Relaxed structures: P4/mmm CoPt(101) on P63/mmc Hf2S(0001)

6 cells of CoPt(101) on 7 of Hf2S(0001), with [1-3-1] along [5-4-10]; the film is strained by −2.6% and −3.8% in the plane and +3.5% along its normal. The learned potential PET-MAD placed the film on the substrate, for up to three pairs of terminations. DFT then relaxed up to 6 Å on each side of the interface, with the rest of the substrate held and the rest of the film rigid, and the same atoms of each slab alone.

The interface (36 Co, 28 Hf, 36 Pt and 14 S atoms), relaxed in r2SCAN+rVV10:
114
Lattice="-1.6829 8.7445 0 -6.7315 -5.8296 0 0 0 38.4" pbc="T T F"
S -5.051 -2.919 7.521
S -6.734 -0.004 7.521
S -3.368 -0.004 7.521
S -5.051 2.911 7.521
S -1.685 2.911 7.521
S -3.368 5.826 7.521
S -1.685 8.741 7.521
Hf -6.731 -3.889 9.056
Hf -5.048 -0.974 9.056
Hf -1.682 -0.974 9.056
Hf -6.731 1.94 9.056
Hf -3.365 1.94 9.056
Hf -5.048 4.855 9.056
Hf -1.682 4.855 9.056
Hf -6.732 -1.944 11.465
Hf -3.366 -1.944 11.465
Hf -5.049 0.971 11.465
Hf -1.683 0.971 11.465
Hf -6.732 3.886 11.465
Hf -3.366 3.886 11.465
Hf -1.683 6.801 11.465
S -5.045 -2.899 13.219
S -6.729 0.008 13.21
S -3.374 -0.001 13.225
S -0.012 0.007 13.2
S -5.043 2.917 13.211
S -1.684 2.928 13.217
S -3.379 5.831 13.222
Hf -6.751 3.886 14.93
Hf -1.697 6.815 14.94
Hf -6.73 -1.907 14.965
Hf -3.374 -1.931 15.009
Hf -5.055 0.984 14.979
Hf -1.7 0.989 14.955
Hf -3.37 3.886 14.976
Hf -6.745 -3.848 17.316
Hf -6.774 1.976 17.302
Hf -5.149 4.786 17.344
Hf -1.581 -0.929 17.377
Hf -3.413 1.988 17.422
Hf -1.681 4.921 17.37
Hf -5.079 -0.892 17.451
Pt -1.499 1.429 19.44
Pt -7.197 -2.011 19.507
Pt -6.498 0.475 19.512
Pt -5.475 2.897 19.452
Co -8.146 2.485 19.648
Co -3.007 3.501 19.648
Co -5.528 -3.9 19.676
Co -2.251 5.912 19.732
Co -4.015 0.855 19.768
Pt -4.697 5.351 19.819
Co -4.78 -1.48 19.938
Pt -2.277 -0.968 19.86
Pt -6.989 3.398 21.829
Co -7.017 -3.407 21.857
Co -6.187 -0.971 21.903
Co -1.12 0.03 21.933
Pt -7.838 0.984 21.924
Co -5.336 1.477 21.859
Pt -2.8 1.952 21.869
Co -4.489 3.879 21.946
Pt -1.943 4.38 21.899
Pt -4.476 -2.925 22.024
Co -3.641 6.344 22.023
Pt -3.675 -0.464 22.066
Pt -6.74 -4.835 24.1
Co -7.599 -0.472 24.138
Co -6.75 1.985 24.149
Pt -4.215 2.444 24.117
Co -1.699 2.929 24.109
Pt -3.368 4.873 24.138
Pt -5.922 -2.404 24.153
Co -3.396 -1.923 24.201
Pt -5.089 0.033 24.179
Co -2.532 0.533 24.16
Co -5.91 4.378 24.161
Pt -2.53 7.311 24.151
Co -5.609 -3.868 26.353
Pt -7.292 -1.925 26.353
Co -4.768 -1.439 26.353
Pt -2.243 -0.953 26.353
Pt -6.451 0.504 26.353
Co -3.926 0.99 26.353
Pt -1.402 1.476 26.353
Co -8.133 2.447 26.353
Pt -5.609 2.933 26.353
Co -3.085 3.419 26.353
Pt -4.768 5.362 26.353
Co -2.243 5.848 26.353
Co -7.045 -3.371 28.598
Pt -4.521 -2.885 28.598
Co -6.204 -0.942 28.598
Pt -3.68 -0.456 28.598
Co -1.155 0.03 28.598
Pt -7.887 1.002 28.598
Co -5.362 1.487 28.598
Pt -2.838 1.973 28.598
Pt -7.045 3.431 28.598
Co -4.521 3.916 28.598
Pt -1.997 4.402 28.598
Co -3.68 6.345 28.598
Pt -6.799 -4.816 30.843
Pt -5.957 -2.387 30.843
Co -3.433 -1.902 30.843
Co -7.64 -0.444 30.843
Pt -5.116 0.042 30.843
Co -2.592 0.527 30.843
Co -6.799 1.985 30.843
Pt -4.274 2.471 30.843
Co -1.75 2.956 30.843
Co -5.957 4.414 30.843
Pt -3.433 4.9 30.843
Pt -2.592 7.329 30.843

The strained slab of P4/mmm CoPt(101) alone (36 Co and 36 Pt atoms), relaxed in r2SCAN+rVV10:
72
Lattice="-1.6829 8.7445 0 -6.7315 -5.8296 0 0 0 25.6" pbc="T T F"
Pt -7.298 -1.913 7.267
Pt -2.25 -0.942 7.267
Pt -6.457 0.516 7.267
Pt -1.408 1.487 7.267
Pt -5.615 2.945 7.267
Pt -4.774 5.374 7.267
Co -5.653 -3.844 7.369
Co -4.812 -1.414 7.369
Co -3.97 1.014 7.369
Co -8.178 2.472 7.369
Co -3.129 3.443 7.369
Co -2.288 5.872 7.369
Co -7.078 -3.358 9.462
Pt -4.546 -2.872 9.511
Co -6.236 -0.929 9.462
Pt -3.705 -0.443 9.511
Co -1.188 0.043 9.462
Pt -7.912 1.014 9.511
Co -5.395 1.5 9.462
Pt -2.863 1.986 9.511
Pt -7.071 3.443 9.511
Co -4.553 3.929 9.462
Pt -2.022 4.415 9.511
Co -3.712 6.359 9.462
Pt -6.789 -4.815 11.71
Pt -5.948 -2.386 11.71
Co -3.426 -1.899 11.714
Co -7.633 -0.442 11.714
Pt -5.106 0.043 11.71
Co -2.584 0.53 11.714
Co -6.791 1.987 11.714
Pt -4.265 2.472 11.71
Co -1.743 2.959 11.714
Co -5.95 4.416 11.714
Pt -3.424 4.901 11.71
Pt -2.582 7.33 11.71
Co -5.686 -3.837 13.922
Pt -7.369 -1.894 13.922
Co -4.845 -1.408 13.922
Pt -2.321 -0.922 13.922
Pt -6.528 0.536 13.922
Co -4.004 1.021 13.922
Pt -1.479 1.507 13.922
Co -8.211 2.479 13.922
Pt -5.686 2.965 13.922
Co -3.162 3.45 13.922
Pt -4.845 5.394 13.922
Co -2.321 5.879 13.922
Co -7.123 -3.339 16.168
Pt -4.598 -2.853 16.168
Co -6.281 -0.91 16.168
Pt -3.757 -0.424 16.168
Co -1.233 0.061 16.168
Pt -7.964 1.033 16.168
Co -5.44 1.519 16.168
Pt -2.916 2.005 16.168
Pt -7.123 3.462 16.168
Co -4.598 3.948 16.168
Pt -2.074 4.434 16.168
Co -3.757 6.377 16.168
Pt -6.876 -4.785 18.413
Pt -6.035 -2.356 18.413
Co -3.51 -1.87 18.413
Co -7.718 -0.413 18.413
Pt -5.193 0.073 18.413
Co -2.669 0.559 18.413
Co -6.876 2.016 18.413
Pt -4.352 2.502 18.413
Co -1.827 2.988 18.413
Co -6.035 4.445 18.413
Pt -3.51 4.931 18.413
Pt -2.669 7.36 18.413
